Relaxed surfaces of FePd6Au (P4/mmm)

Miller indices refer to the conventional cell with roughly a = 3.9 Å, c = 7.8 Å. A slab's termination, or an adsorbate's site, needn't be the most stable one. Unless it was free, the lattice is the bulk crystal's, which may come from another functional.

A (001) slab (2 Au, 2 Fe and 12 Pd atoms, net moment 10.7 μB), relaxed in r2SCAN with the first 8 atoms held:
16
Lattice="3.9163 0 0 0 3.9163 0 0 0 27.8402" pbc="T T F"
Pd 1.958 0 10.846
Pd 0 1.958 10.846
Au 0 0 12.895
Pd 1.958 1.958 12.895
Pd 1.958 0 14.945
Pd 0 1.958 14.945
Fe 0 0 16.798
Pd 1.958 1.958 16.798
Pd 1.958 0 7.164
Pd 0 1.958 7.164
Fe 0 0 8.979
Pd 1.958 1.958 8.985
Pd 1.958 0 18.646
Pd 0 1.958 18.646
Pd 1.958 1.958 20.636
Au 0 0 20.715

A (112) slab (5 Au, 5 Fe and 30 Pd atoms, net moment 26.6 μB), relaxed in r2SCAN:
40
Lattice="5.5384 0 0 0 9.5703 0 0 0 23.4273" pbc="T T F"
Au 0 3.205 7.147
Pd 1.399 0.728 7.174
Pd 4.14 0.728 7.174
Pd 2.769 3.227 7.215
Pd 1.386 5.671 7.234
Pd 4.153 5.671 7.234
Pd 0 7.96 7.173
Fe 2.769 8.011 7.38
Fe 0 6.377 9.407
Pd 2.769 6.362 9.448
Pd 1.373 8.692 9.415
Pd 4.165 8.692 9.415
Pd 0 1.605 9.468
Au 2.769 1.594 9.461
Pd 1.379 4.058 9.511
Pd 4.159 4.058 9.511
Pd 1.384 7.07 11.65
Pd 4.154 7.07 11.65
Pd 0 4.763 11.714
Fe 2.769 4.763 11.714
Au 0 9.548 11.714
Pd 2.769 9.548 11.714
Pd 1.384 2.455 11.777
Pd 4.154 2.455 11.777
Pd 1.379 5.467 13.917
Pd 4.159 5.467 13.917
Pd 1.373 0.834 14.013
Pd 4.165 0.834 14.013
Fe 0 3.148 14.02
Pd 2.769 3.163 13.98
Pd 0 7.92 13.959
Au 2.769 7.931 13.966
Fe 2.769 1.514 16.047
Pd 1.386 3.854 16.193
Pd 4.153 3.854 16.193
Pd 2.769 6.298 16.212
Pd 0 1.565 16.254
Au 0 6.32 16.281
Pd 1.399 8.797 16.254
Pd 4.14 8.797 16.254

A (113) slab (12 Au, 12 Fe and 72 Pd atoms, net moment 63.7 μB), relaxed in r2SCAN:
96
Lattice="5.5384 0 0 0 22.7976 0 0 0 25.6566" pbc="T T F"
Au 2.769 0.815 7.211
Pd 0 0.847 7.273
Pd 1.382 3.178 7.737
Pd 4.156 3.178 7.737
Pd 1.388 14.584 7.785
Pd 4.151 14.584 7.785
Pd 0 16.818 8.042
Pd 2.769 5.406 8.091
Fe 0 5.375 8.308
Fe 2.769 16.773 8.292
Pd 1.365 7.653 8.532
Pd 4.174 7.653 8.532
Pd 1.411 19.04 8.487
Pd 4.128 19.04 8.487
Au 0 21.431 8.892
Pd 2.769 21.456 8.944
Au 2.769 10.044 8.976
Pd 0 10.056 9.06
Pd 1.384 12.41 9.51
Pd 4.154 12.41 9.51
Pd 1.387 1.054 9.629
Pd 4.151 1.054 9.629
Pd 0 3.327 10.039
Fe 2.769 3.364 9.993
Fe 0 14.719 9.984
Pd 2.769 14.659 10.052
Pd 1.397 5.617 10.433
Pd 4.142 5.617 10.433
Pd 1.373 16.997 10.393
Pd 4.165 16.997 10.393
Au 0 8.026 10.943
Pd 2.769 8.032 10.949
Pd 0 19.439 10.893
Au 2.769 19.429 10.893
Pd 1.383 21.816 11.433
Pd 4.155 21.816 11.433
Pd 1.394 10.443 11.479
Pd 4.144 10.443 11.479
Pd 0 12.715 11.838
Fe 0 1.3 11.909
Pd 2.769 1.295 11.926
Fe 2.769 12.69 11.883
Pd 1.387 3.578 12.323
Pd 4.151 3.578 12.323
Pd 1.379 14.984 12.303
Pd 4.159 14.984 12.303
Au 0 17.405 12.803
Pd 2.769 17.4 12.805
Pd 0 5.994 12.852
Au 2.769 5.989 12.854
Pd 1.382 19.816 13.334
Pd 4.157 19.816 13.334
Pd 1.39 8.41 13.353
Pd 4.148 8.41 13.353
Pd 0 22.099 13.73
Fe 2.769 22.094 13.748
Fe 0 10.704 13.774
Pd 2.769 10.679 13.818
Pd 1.386 1.578 14.224
Pd 4.153 1.578 14.224
Pd 1.375 12.952 14.177
Pd 4.164 12.952 14.177
Pd 0 15.362 14.708
Au 2.769 15.369 14.714
Au 0 3.966 14.764
Pd 2.769 3.955 14.763
Pd 1.373 17.778 15.223
Pd 4.166 17.778 15.223
Pd 1.396 6.397 15.264
Pd 4.142 6.397 15.264
Pd 0 8.735 15.604
Pd 2.769 20.067 15.618
Fe 2.769 8.675 15.673
Fe 0 20.03 15.664
Pd 1.382 22.341 16.027
Pd 4.157 22.341 16.027
Pd 1.385 10.984 16.147
Pd 4.153 10.984 16.147
Pd 2.769 13.339 16.597
Pd 0 1.938 16.713
Au 0 13.35 16.68
Au 2.769 1.963 16.764
Pd 1.405 15.742 17.124
Pd 4.134 15.742 17.124
Pd 1.358 4.354 17.17
Pd 4.18 4.354 17.17
Fe 2.769 18.019 17.349
Fe 0 6.621 17.365
Pd 2.769 6.576 17.615
Pd 0 17.989 17.566
Pd 1.381 8.811 17.871
Pd 4.157 8.811 17.871
Pd 1.387 20.216 17.92
Pd 4.151 20.216 17.92
Pd 2.769 22.547 18.383
Au 0 22.579 18.445

A (100) slab (3 Au, 3 Fe and 18 Pd atoms, net moment 15.6 μB), relaxed in r2SCAN with the first 8 atoms held:
24
Lattice="3.9163 0 0 0 7.8048 0 0 0 24.0707" pbc="T T F"
Fe 0 0 11.056
Pd 1.958 1.853 11.056
Au 0 3.902 11.056
Pd 1.958 5.952 11.056
Pd 1.958 0 13.014
Pd 0 1.853 13.014
Pd 1.958 3.902 13.014
Pd 0 5.952 13.014
Pd 1.958 1.763 7.096
Au 0 3.902 7.074
Pd 1.958 6.042 7.096
Fe 0 0 7.367
Pd 1.958 3.902 9.046
Pd 1.958 0 9.121
Pd 0 1.887 9.088
Pd 0 5.918 9.088
Fe 0 0 15.033
Pd 1.958 1.862 14.962
Au 0 3.902 14.963
Pd 1.958 5.942 14.962
Pd 1.958 0 16.896
Pd 0 1.884 16.872
Pd 1.958 3.902 16.9
Pd 0 5.921 16.872
